Relaxed point defects in C15H16Mg12Br24 (P3)

Each is one defect in a periodic cell, named by the atoms that it adds and removes. Nearby atoms may have rearranged, and its site needn't be the most stable one. Unless it was free, the lattice is the bulk crystal's, which may come from another functional.

Br in place of one Mg atom (Br73C45H48Mg35, charge -3), loosely relaxed in r2SCAN+rVV10:
201
Lattice="9.9998 5.7734 0 0 11.5468 0 0 0 30.6063" pbc="T T T"
C 6.656 7.686 0.707
C 7.131 5.192 0.838
C 4.732 6.022 0.908
C 9.062 6.849 0.898
C 4.262 8.519 0.857
C 8.575 9.342 0.853
C 6.179 10.183 0.919
C 3.324 13.458 0.924
C 9.989 13.458 0.922
C 0.947 2.742 0.95
C 5.23 3.552 0.953
C 2.849 4.396 1.017
C 0.469 5.21 0.962
C 2.378 6.851 0.997
C 1.893 9.337 0.959
C 3.793 10.985 0.954
C 1.41 11.804 1.012
C 8.073 11.806 1.005
C 5.713 12.626 1.027
C 7.607 14.278 0.96
C 9.518 15.943 0.989
C 7.597 6.591 1.217
C 5.245 7.418 1.237
C 7.134 9.04 1.238
C 1.904 1.645 1.411
C 3.803 3.273 1.413
C 1.412 4.108 1.444
C 5.717 4.943 1.354
C 0.933 6.591 1.413
C 2.858 8.241 1.397
C 9.501 8.238 1.355
C 0.465 9.048 1.41
C 4.753 9.871 1.366
C 2.375 10.704 1.441
C 9.038 10.694 1.4
C 4.262 12.361 1.417
C 8.571 13.189 1.416
C 6.183 14.014 1.449
C 8.073 15.664 1.387
C 3.339 5.766 1.523
C 9.978 5.769 1.516
C 6.655 11.517 1.536
H 7.508 6.642 2.307
H 5.351 7.462 2.326
H 7.132 8.92 2.327
H 1.953 1.683 2.51
H 3.816 3.205 2.512
H 1.375 4.084 2.545
H 5.781 4.985 2.453
H 0.877 6.616 2.513
H 2.907 8.277 2.497
H 9.436 8.258 2.454
H 0.466 8.989 2.51
H 4.758 9.801 2.465
H 9.048 10.622 2.499
H 2.41 10.68 2.543
H 4.193 12.378 2.516
H 8.625 13.227 2.515
H 8.014 15.693 2.487
H 6.188 14.059 2.551
C 3.396 5.794 3.066
C 9.926 5.802 3.059
C 6.653 11.453 3.081
H 8.908 5.84 3.447
H 3.985 6.626 3.449
H 0.437 0.895 3.477
H 3.852 4.894 3.483
H 2.403 5.863 3.514
H 7.051 10.51 3.465
H 0.399 10.7 3.51
H 5.651 11.541 3.502
H 7.251 12.248 3.526
Br 6.752 7.586 4.325
Br 8.801 15.175 6.233
Br 5.334 5.387 6.359
Br 2.277 7.61 6.411
Br 9.425 7.695 6.443
Br 2.477 11.429 6.427
Br 2.289 3.802 6.539
Br 8.947 11.455 6.544
Br 5.609 13.303 6.581
Br 5.608 9.577 6.726
Mg 7.005 7.319 6.879
Mg 0.034 7.784 7.839
Mg 6.779 15.35 7.89
Mg 3.28 9.569 8.046
Mg 3.284 13.32 7.99
Mg 0.075 3.696 8.114
Mg 3.364 5.714 8.052
Mg 6.771 11.447 8.11
Br 7.613 5.901 9.093
Br 1.092 9.543 9.424
Br 4.515 3.75 9.487
Br 1.13 5.77 9.457
Br 4.348 7.624 9.484
Br 7.852 13.484 9.483
Br 1.282 1.947 9.63
Br 7.912 9.646 9.593
Br 4.499 11.498 9.598
Br 2.29 3.855 12.526
Br 5.615 5.763 12.5
Br 2.269 7.688 12.523
Br 8.948 7.678 12.505
Br 5.615 9.602 12.521
Br 2.279 11.523 12.523
Br 8.952 11.551 12.528
Br 5.62 13.459 12.526
Br 8.939 15.397 12.502
Mg 0.06 3.839 13.909
Mg 3.392 5.772 13.922
Mg 0.056 7.7 13.926
Mg 6.729 7.681 13.905
Mg 3.387 9.607 13.919
Mg 0.054 11.539 13.91
Mg 6.725 11.532 13.926
Mg 3.385 13.461 13.913
Mg 6.723 15.396 13.916
Br 1.166 1.923 15.479
Br 4.503 3.846 15.484
Br 1.165 5.77 15.492
Br 7.832 5.773 15.482
Br 4.504 7.693 15.484
Br 1.158 9.623 15.488
Br 7.839 9.616 15.48
Br 4.499 11.542 15.485
Br 7.833 13.476 15.486
Br 2.246 3.881 18.601
Br 5.58 5.806 18.602
Br 2.246 7.731 18.602
Br 8.913 7.729 18.601
Br 5.579 9.655 18.602
Br 2.245 11.579 18.601
Br 8.912 11.58 18.601
Br 5.58 13.504 18.602
Br 8.912 15.429 18.602
Mg 0.023 0.036 20.048
Mg 3.357 1.961 20.047
Mg 0.024 3.885 20.046
Mg 6.69 3.885 20.049
Mg 3.357 5.809 20.047
Mg 0.023 7.734 20.048
Mg 6.691 7.734 20.048
Mg 3.357 9.658 20.048
Mg 6.69 11.583 20.048
Br 1.136 1.965 21.557
Br 4.469 3.891 21.559
Br 1.137 5.815 21.558
Br 7.803 5.815 21.558
Br 4.47 7.739 21.558
Br 1.137 9.664 21.558
Br 7.803 9.663 21.558
Br 4.47 11.587 21.557
Br 7.803 13.512 21.559
Br 2.235 3.883 24.743
Br 5.574 5.805 24.734
Br 2.235 7.736 24.739
Br 8.908 7.739 24.733
Br 5.565 9.661 24.734
Br 2.241 11.581 24.742
Br 8.908 11.586 24.739
Br 5.57 13.512 24.743
Br 8.905 15.428 24.738
Mg 0.017 0.039 26.237
Mg 6.685 3.89 26.25
Mg 3.351 5.811 26.238
Mg 0.018 7.736 26.246
Mg 6.684 7.737 26.234
Mg 3.351 9.658 26.25
Mg 6.682 11.586 26.237
Mg 3.35 1.963 26.25
Mg 0.013 3.888 26.25
Br 1.129 1.959 27.704
Br 4.458 3.893 27.704
Br 1.132 5.815 27.705
Br 7.803 5.822 27.689
Br 4.466 7.727 27.689
Br 1.125 9.665 27.703
Br 7.784 9.668 27.69
Br 4.467 11.588 27.705
Br 7.796 13.508 27.703
H 6.65 7.693 30.199
H 7.12 5.091 30.34
H 0.978 2.761 30.45
H 4.617 5.937 30.411
H 9.203 6.793 30.402
H 4.19 8.571 30.36
H 8.655 9.382 30.355
H 6.162 10.325 30.422
H 3.327 13.454 30.419
H 9.988 13.453 30.417
H 5.235 3.509 30.452
H 2.85 4.446 30.514
H 0.489 5.196 30.461
H 2.413 6.794 30.495
H 1.894 9.355 30.458
H 3.767 10.995 30.453
H 1.367 11.775 30.508
H 8.005 11.801 30.502
H 5.764 12.592 30.525
H 7.584 14.255 30.46
H 9.552 15.993 30.486

Br in place of one Mg atom (Br73C45H48Mg35, charge -2, atomic moments summing to 0.8 μB), relaxed in r2SCAN+rVV10:
201
Lattice="9.9998 5.7734 0 0 11.5468 0 0 0 30.6063" pbc="T T T"
C 6.659 7.66 0.829
C 0.957 2.721 0.919
C 7.137 5.181 0.921
C 9.06 6.825 0.947
C -0.001 7.663 0.92
C 4.277 8.49 0.947
C 8.577 9.319 0.877
C 3.332 13.44 0.906
C 5.237 3.54 0.969
C 2.859 4.379 1.031
C 0.475 5.19 0.958
C 4.745 6.009 1.012
C 2.388 6.831 1.038
C 1.905 9.312 0.97
C 6.184 10.161 0.96
C 3.803 10.962 0.95
C 1.416 11.782 0.998
C 8.08 11.786 1.003
C 5.72 12.609 1.012
C 7.614 14.262 0.961
C 9.525 15.92 1.002
C 7.606 6.571 1.331
C 7.142 9.028 1.3
C 1.911 1.625 1.385
C 3.809 3.25 1.417
C 1.417 4.083 1.43
C 5.723 4.914 1.425
C 0.936 6.568 1.423
C 5.255 7.4 1.375
C 2.858 8.222 1.447
C 9.522 8.22 1.354
C 0.474 9.025 1.413
C 4.757 9.86 1.409
C 2.385 10.686 1.432
C 9.047 10.676 1.404
C 4.269 12.343 1.401
C 8.58 13.169 1.409
C 6.189 13.994 1.441
C 8.086 15.636 1.418
C 6.662 11.51 1.539
C 9.995 17.289 1.529
C 3.336 5.74 1.576
H 7.546 6.618 2.427
H 9.508 8.261 2.45
H 7.154 8.952 2.399
H 1.955 1.671 2.485
H 3.816 3.167 2.516
H 1.365 4.039 2.53
H 5.783 4.907 2.526
H 0.861 6.59 2.522
H 5.356 7.452 2.471
H 2.87 8.272 2.549
H 0.474 8.961 2.514
H 4.749 9.836 2.511
H 9.066 10.616 2.504
H 2.425 10.677 2.533
H 4.2 12.368 2.5
H 8.637 13.207 2.509
H 6.193 14.031 2.543
H 8.046 15.628 2.519
C 3.35 5.742 3.117
C 6.657 11.497 3.082
C 9.985 17.299 3.071
H 0.409 0.894 3.487
H 3.88 4.881 3.529
H 2.344 5.717 3.538
H 8.98 5.671 3.482
H 3.845 6.626 3.524
H 7.154 10.619 3.497
H 0.562 10.701 3.493
H 5.648 11.501 3.496
H 7.171 12.363 3.5
Br 7.926 8.286 4.44
Br 2.347 11.499 6.24
Br 8.771 15.182 6.192
Br 2.167 3.799 6.297
Br 5.545 5.747 6.312
Br 2.201 7.627 6.273
Br 8.869 11.404 6.423
Br 5.526 13.404 6.365
Br 5.497 9.533 6.514
Br 9.023 7.408 6.805
Mg 3.318 5.715 7.777
Mg 3.179 9.648 7.83
Mg 3.216 13.355 7.801
Mg 9.965 13.537 7.772
Mg 6.743 15.384 7.788
Mg 6.626 11.493 7.86
Mg 0.027 3.753 7.967
Mg 6.666 7.563 7.988
Br 4.424 3.79 9.239
Br 1.111 5.774 9.3
Br 4.364 7.63 9.332
Br 1.093 9.511 9.317
Br 7.756 13.406 9.336
Br 7.742 9.6 9.433
Br 4.419 11.518 9.382
Br 1.215 1.997 9.456
Br 7.593 5.643 9.455
Br 2.277 3.86 12.484
Br 5.577 5.769 12.494
Br 2.269 7.688 12.488
Br 8.929 7.689 12.468
Br 5.595 9.613 12.479
Br 2.267 11.536 12.471
Br 8.938 11.543 12.474
Br 5.6 13.469 12.467
Br 8.932 15.384 12.47
Mg 0.05 3.841 13.9
Mg 3.377 5.773 13.935
Mg 0.048 7.7 13.908
Mg 6.713 7.69 13.908
Mg 3.373 9.62 13.911
Mg 0.045 11.54 13.889
Mg 6.713 11.545 13.905
Mg 3.376 13.469 13.898
Mg 6.713 15.396 13.902
Br 1.157 1.924 15.437
Br 7.828 5.774 15.441
Br 1.154 9.629 15.448
Br 7.827 9.626 15.438
Br 4.492 11.554 15.439
Br 7.821 13.472 15.441
Br 4.495 3.842 15.455
Br 1.149 5.776 15.454
Br 4.493 7.71 15.458
Br 2.259 3.889 18.594
Br 5.593 5.813 18.593
Br 2.259 7.738 18.595
Br 8.926 7.739 18.592
Br 5.593 9.664 18.594
Br 2.259 11.587 18.593
Br 8.925 11.587 18.595
Br 5.593 13.51 18.595
Br 8.925 15.435 18.594
Mg 0.037 0.044 20.053
Mg 3.37 1.969 20.053
Mg 0.036 3.893 20.054
Mg 6.703 3.893 20.054
Mg 3.37 5.817 20.053
Mg 0.037 7.742 20.055
Mg 6.703 7.742 20.053
Mg 3.37 9.667 20.054
Mg 6.703 11.591 20.056
Br 1.149 1.973 21.558
Br 4.482 3.898 21.559
Br 1.149 5.822 21.559
Br 7.815 5.823 21.558
Br 4.482 7.747 21.558
Br 1.149 9.671 21.559
Br 7.815 9.67 21.559
Br 4.482 11.595 21.559
Br 7.815 13.52 21.56
Br 2.247 3.899 24.755
Br 5.583 5.821 24.754
Br 8.916 7.749 24.75
Br 2.247 7.75 24.756
Br 5.576 9.672 24.752
Br 2.251 11.594 24.755
Br 8.918 11.597 24.754
Br 5.581 13.526 24.755
Br 8.914 15.443 24.755
Mg 0.027 0.052 26.246
Mg 3.36 5.826 26.249
Mg 6.694 7.75 26.246
Mg 6.692 11.6 26.244
Mg 3.36 1.977 26.252
Mg 0.026 3.901 26.254
Mg 6.694 3.902 26.259
Mg 0.028 7.75 26.253
Mg 3.359 9.675 26.258
Br 1.139 1.972 27.715
Br 4.467 3.905 27.725
Br 1.142 5.829 27.724
Br 7.809 5.832 27.717
Br 4.474 7.746 27.718
Br 1.134 9.679 27.723
Br 7.797 9.681 27.71
Br 4.476 11.604 27.722
Br 7.807 13.519 27.721
H 6.629 7.639 30.324
H 0.985 2.746 30.42
H 7.121 5.13 30.421
H 9.141 6.749 30.448
H 0.008 7.658 30.416
H 4.242 8.497 30.448
H 8.617 9.354 30.378
H 3.796 10.949 30.45
H 3.345 13.448 30.402
H 5.248 3.538 30.469
H 2.881 4.458 30.53
H 0.493 5.186 30.457
H 4.657 5.968 30.512
H 2.448 6.778 30.537
H 1.921 9.309 30.469
H 6.171 10.274 30.462
H 1.359 11.746 30.496
H 8.011 11.776 30.501
H 5.778 12.573 30.511
H 7.598 14.259 30.461
H 9.546 15.977 30.5

Br in place of one C atom (Br73C44H48Mg36, charge +1), loosely relaxed in r2SCAN+rVV10:
201
Lattice="9.9998 5.7734 0 0 11.5468 0 0 0 30.6063" pbc="T T T"
H 0.51 5.237 0.004
H 2.503 6.735 0.04
H 8.636 9.324 0.031
H 6.401 10.169 0.025
H 7.743 14.282 0.016
H 7.261 5.188 0.084
H 4.797 5.981 0.066
H 8.151 11.764 0.076
H 9.16 6.634 0.212
H 9.55 16.102 0.211
C 4.011 10.906 0.725
C 3.511 13.519 0.685
C 0.991 2.79 0.85
C 1.976 9.213 0.86
C 2.062 1.752 0.971
C 4.383 8.462 1.025
C 2.581 10.573 0.997
C 5.838 12.6 1.02
C 5.347 3.559 1.056
C 2.951 4.395 1.067
C 0.547 5.205 1.108
C 2.469 6.812 1.143
C 0.072 7.664 1.092
C 6.742 7.659 1.099
C 8.657 9.304 1.137
C 6.312 10.133 1.127
C 7.697 14.251 1.12
C 7.22 5.185 1.189
C 4.837 6.007 1.172
C 8.176 11.78 1.183
C 4.354 12.33 1.226
C 9.099 6.808 1.297
C 9.566 15.92 1.296
C 3.904 3.256 1.417
C 4.852 9.85 1.447
C 1.52 4.086 1.48
C 2.954 8.214 1.489
C 0.59 9.034 1.538
C 6.257 13.976 1.523
C 5.793 4.904 1.611
C 1.024 6.573 1.576
C 5.32 7.398 1.563
C 9.646 8.214 1.554
C 7.232 9.015 1.594
C 9.138 10.678 1.615
C 8.66 13.167 1.596
C 3.413 5.727 1.681
C 7.644 6.583 1.654
C 6.736 11.513 1.658
C 8.133 15.59 1.666
H 0.919 11.669 1.921
H 1.993 1.286 1.954
H 2.329 10.979 1.977
C 9.873 17.24 2.01
H 4.154 12.322 2.311
H 3.845 3.064 2.502
H 4.7 9.93 2.536
H 1.508 3.948 2.572
H 2.928 8.35 2.583
H 9.819 8.316 2.639
H 0.773 8.973 2.624
H 6.202 13.974 2.624
H 5.794 4.848 2.712
H 0.98 6.601 2.677
H 7.529 6.636 2.748
H 5.335 7.476 2.664
H 7.221 8.963 2.696
H 9.184 10.658 2.718
H 8.708 13.212 2.698
H 8.052 15.512 2.761
C 3.38 5.681 3.217
C 6.64 11.55 3.193
C 9.699 5.656 3.523
H 5.607 11.608 3.54
H 3.966 4.851 3.618
H 2.37 5.567 3.608
H 7.078 10.66 3.647
H 7.165 12.403 3.621
H 3.791 6.593 3.655
H 8.675 5.539 3.871
H 0.285 10.606 3.941
H 0.097 0.803 3.959
Br 2.165 3.815 6.128
Br 5.546 5.752 6.145
Br 2.164 7.691 6.122
Br 5.503 9.59 6.125
Br 2.187 11.531 6.135
Br 8.866 11.527 6.142
Br 5.503 13.473 6.131
Br 8.822 7.713 6.179
Br 8.824 15.333 6.202
Mg 3.291 1.91 7.648
Mg 3.296 5.759 7.611
Mg 3.291 9.606 7.64
Mg 6.623 11.533 7.624
Mg 6.617 3.827 7.687
Mg 9.95 5.757 7.659
Mg 6.617 7.689 7.675
Mg 9.955 9.614 7.672
Mg 9.958 13.443 7.682
Br 1.071 1.906 9.117
Br 4.386 3.844 9.11
Br 1.089 5.757 9.116
Br 7.736 5.764 9.135
Br 4.388 7.68 9.105
Br 1.077 9.613 9.118
Br 7.722 9.628 9.123
Br 4.405 11.533 9.099
Br 7.723 13.435 9.133
Br 2.184 3.848 12.316
Br 5.517 5.773 12.315
Br 2.184 7.697 12.316
Br 8.851 7.698 12.315
Br 5.517 9.622 12.314
Br 2.185 11.547 12.314
Br 8.853 11.545 12.316
Br 5.516 13.472 12.315
Br 8.852 15.394 12.315
Mg 3.296 1.927 13.808
Mg 6.629 3.851 13.807
Mg 3.296 5.776 13.808
Mg 9.963 5.776 13.806
Mg 6.629 7.701 13.807
Mg 3.296 9.625 13.807
Mg 9.962 9.625 13.809
Mg 6.629 11.549 13.806
Mg 9.963 13.473 13.809
Br 1.074 1.929 15.289
Br 4.407 3.855 15.289
Br 1.074 5.779 15.29
Br 7.74 5.779 15.287
Br 4.407 7.704 15.288
Br 1.074 9.629 15.288
Br 7.739 9.628 15.288
Br 4.407 11.553 15.288
Br 7.74 13.477 15.288
Br 2.187 3.908 18.493
Br 5.519 5.832 18.493
Br 2.188 7.757 18.494
Br 8.852 7.756 18.493
Br 5.518 9.68 18.493
Br 2.187 11.605 18.496
Br 8.852 11.606 18.491
Br 5.519 13.53 18.492
Br 8.853 15.456 18.492
Mg 3.3 1.987 19.965
Mg 6.632 3.911 19.964
Mg 3.3 5.835 19.965
Mg 9.965 5.835 19.965
Mg 6.632 7.759 19.965
Mg 3.3 9.684 19.967
Mg 9.965 9.684 19.962
Mg 6.632 11.608 19.962
Mg 9.966 13.533 19.962
Br 1.077 1.991 21.464
Br 4.411 3.916 21.463
Br 1.076 5.84 21.461
Br 7.743 5.839 21.464
Br 4.411 7.763 21.465
Br 1.076 9.687 21.464
Br 7.744 9.689 21.461
Br 4.412 11.613 21.464
Br 7.744 13.537 21.461
Br 2.186 3.978 24.682
Br 5.524 5.879 24.733
Br 2.18 7.797 24.698
Br 8.83 7.809 24.687
Br 5.525 9.72 24.7
Br 2.177 11.651 24.685
Br 8.839 11.659 24.679
Br 5.531 13.59 24.693
Br 8.837 15.494 24.699
Mg 3.306 2.052 26.108
Mg 9.94 5.884 26.12
Mg 3.303 9.724 26.133
Mg 9.943 9.761 26.123
Mg 6.633 3.958 26.194
Mg 3.293 5.886 26.176
Mg 6.632 7.808 26.189
Mg 6.631 11.658 26.157
Mg 9.95 13.564 26.151
Br 1.058 2.083 27.6
Br 1.063 9.722 27.642
Br 4.404 11.678 27.635
Br 4.397 3.956 27.687
Br 1.064 5.886 27.681
Br 7.764 5.888 27.704
Br 4.4 7.819 27.691
Br 7.742 9.746 27.685
Br 7.744 13.573 27.69
H 3.688 2.131 30.219
H 4.239 10.808 30.263
Br 1.627 11.787 30.26
H 0.805 2.995 30.393
H 1.898 8.956 30.399
H 4.409 8.405 30.529
H 6.025 12.569 30.537
H 5.408 3.624 30.56
H 2.977 4.523 30.575
H 0.047 7.649 30.592
H 6.777 7.64 30.6

Br in place of one C atom (Br73C44H48Mg36, charge +2, atomic moments summing to 0.6 μB), loosely relaxed in r2SCAN+rVV10:
201
Lattice="9.9998 5.7734 0 0 11.5468 0 0 0 30.6063" pbc="T T T"
H 0.527 5.298 0.045
H 9.066 6.837 0.02
H 0.032 7.702 0.035
H 1.98 9.308 -0.001
H 8.552 9.434 0.047
H 3.087 4.53 0.145
H 7.169 5.206 0.107
H 2.52 6.832 0.135
H 6.687 7.745 0.057
H 4.373 8.567 0.096
H 4.057 11.035 0.072
H 9.518 15.987 0.091
H 5.314 3.64 0.178
H 4.771 6.057 0.188
H 6.273 10.291 0.19
H 8.065 11.85 0.171
H 5.861 12.62 0.223
H 7.637 14.322 0.152
C 0.924 2.826 0.897
C 1.415 11.774 0.919
C 1.868 1.66 1.005
C 0.547 5.26 1.149
C 9.088 6.89 1.126
C 0.062 7.724 1.141
C 1.973 9.365 1.103
C 2.946 4.416 1.229
C 7.205 5.245 1.211
C 2.451 6.893 1.237
C 6.717 7.731 1.163
C 4.346 8.557 1.202
C 8.609 9.389 1.151
C 3.893 11.046 1.158
C 9.57 15.972 1.197
C 5.313 3.594 1.28
C 4.817 6.084 1.293
C 6.261 10.213 1.294
C 8.162 11.854 1.273
C 5.8 12.679 1.324
C 7.682 14.326 1.258
C 9.568 8.275 1.535
C 2.432 10.772 1.505
C 0.061 0.043 1.637
C 1.48 4.113 1.552
C 1.007 6.631 1.639
C 7.671 6.639 1.626
C 2.916 8.297 1.648
C 0.549 9.096 1.597
C 5.804 5.022 1.748
C 5.312 7.478 1.69
C 7.213 9.083 1.669
C 4.829 9.912 1.712
C 9.133 10.737 1.652
C 8.662 13.234 1.685
C 8.161 15.705 1.702
C 3.959 3.519 1.795
C 3.401 5.837 1.824
C 4.482 12.256 1.774
C 6.271 14.062 1.775
H 2.53 1.794 1.852
C 6.776 11.549 1.855
H 1.411 3.965 2.643
H 9.67 8.295 2.63
H 2.375 10.849 2.601
H 0.945 6.652 2.739
H 7.671 6.678 2.727
H 2.877 8.372 2.747
H 0.587 9.054 2.698
H 3.822 3.187 2.825
H 5.862 5.017 2.846
H 5.362 7.527 2.79
H 7.255 9.005 2.768
H 4.754 9.895 2.81
H 9.198 10.692 2.751
H 4.189 12.474 2.802
H 8.749 13.266 2.783
H 8.17 15.723 2.806
H 6.271 14.1 2.875
C 0.22 0.151 3.164
C 3.349 5.824 3.35
C 6.791 11.546 3.383
H 0.919 0.943 3.456
H 0.586 10.78 3.62
H 2.361 5.559 3.727
H 9.274 6.155 3.657
H 4.051 5.117 3.79
H 3.588 6.801 3.767
H 7.391 10.729 3.779
H 5.795 11.438 3.812
H 7.21 12.464 3.796
Br 2.256 3.874 6.09
Br 5.625 5.834 6.089
Br 2.248 7.775 6.097
Br 8.921 7.777 6.072
Br 5.584 9.647 6.096
Br 2.297 11.595 6.075
Br 8.968 11.604 6.102
Br 5.581 13.546 6.078
Br 8.924 15.439 6.058
Mg 0.041 0.057 7.583
Mg 3.375 1.977 7.636
Mg 0.045 3.905 7.638
Mg 6.715 3.912 7.62
Mg 3.376 5.832 7.615
Mg 0.043 7.761 7.633
Mg 6.714 7.755 7.636
Mg 3.375 9.676 7.639
Mg 6.713 11.599 7.606
Br 1.145 1.968 9.061
Br 4.489 3.913 9.063
Br 1.166 5.832 9.073
Br 7.835 5.831 9.06
Br 4.485 7.747 9.072
Br 1.143 9.696 9.063
Br 7.819 9.686 9.069
Br 4.499 11.606 9.064
Br 7.812 13.528 9.057
Br 2.221 3.848 12.272
Br 5.556 5.773 12.271
Br 2.222 7.698 12.271
Br 8.888 7.697 12.271
Br 5.555 9.622 12.272
Br 2.223 11.546 12.271
Br 8.889 11.547 12.272
Br 5.555 13.471 12.272
Br 8.888 15.395 12.272
Mg 3.332 1.923 13.77
Mg 6.665 3.848 13.769
Mg 3.332 5.773 13.768
Mg 9.999 5.773 13.769
Mg 6.665 7.697 13.77
Mg 3.332 9.622 13.77
Mg 9.998 9.621 13.769
Mg 6.665 11.546 13.769
Mg 9.998 13.471 13.769
Br 1.108 1.923 15.248
Br 4.442 3.848 15.249
Br 1.109 5.772 15.248
Br 7.775 5.772 15.25
Br 4.441 7.696 15.249
Br 1.108 9.621 15.249
Br 7.775 9.621 15.248
Br 4.442 11.545 15.248
Br 7.775 13.47 15.248
Br 2.158 3.78 18.457
Br 5.492 5.706 18.458
Br 2.16 7.629 18.454
Br 8.823 7.629 18.459
Br 5.493 9.552 18.458
Br 2.158 11.478 18.457
Br 8.824 11.476 18.455
Br 5.491 13.403 18.457
Br 8.825 15.33 18.453
Mg 3.266 5.708 19.919
Mg 6.599 7.631 19.925
Mg 3.266 9.554 19.919
Mg 9.932 9.555 19.92
Mg 6.599 11.478 19.917
Mg 3.265 13.404 19.919
Mg 9.934 13.405 19.911
Mg 6.6 15.331 19.916
Mg 9.932 17.253 19.919
Br 1.04 1.859 21.438
Br 4.372 3.785 21.438
Br 1.038 5.711 21.437
Br 7.707 5.708 21.443
Br 4.37 7.633 21.441
Br 1.038 9.555 21.437
Br 7.707 9.558 21.444
Br 4.372 11.481 21.438
Br 7.709 13.406 21.429
Br 2.028 3.758 24.624
Br 5.403 5.684 24.638
Br 2.033 7.59 24.645
Br 5.404 9.493 24.644
Br 2.027 11.413 24.617
Br 8.717 11.483 24.609
Br 5.449 13.359 24.565
Br 8.719 15.238 24.602
Br 8.738 7.587 24.679
Mg 3.226 13.356 25.884
Mg 9.781 9.61 26.035
Mg 6.52 15.287 26.049
Mg 9.781 17.105 26.027
Mg 3.167 5.693 26.063
Mg 6.496 7.588 26.125
Mg 3.168 9.486 26.068
Mg 6.511 11.435 26.062
Mg 9.826 13.361 26.127
Br 4.284 3.733 27.515
Br 4.269 11.444 27.522
Br 0.848 1.805 27.576
Br 7.612 5.638 27.629
Br 0.951 5.652 27.636
Br 4.267 7.587 27.645
Br 0.939 9.52 27.631
Br 7.607 9.536 27.632
Br 7.589 13.363 27.626
H 2.064 1.843 28.95
Br 3.181 1.922 30.04
H 0.706 3.033 30.444
H 1.233 11.521 30.467
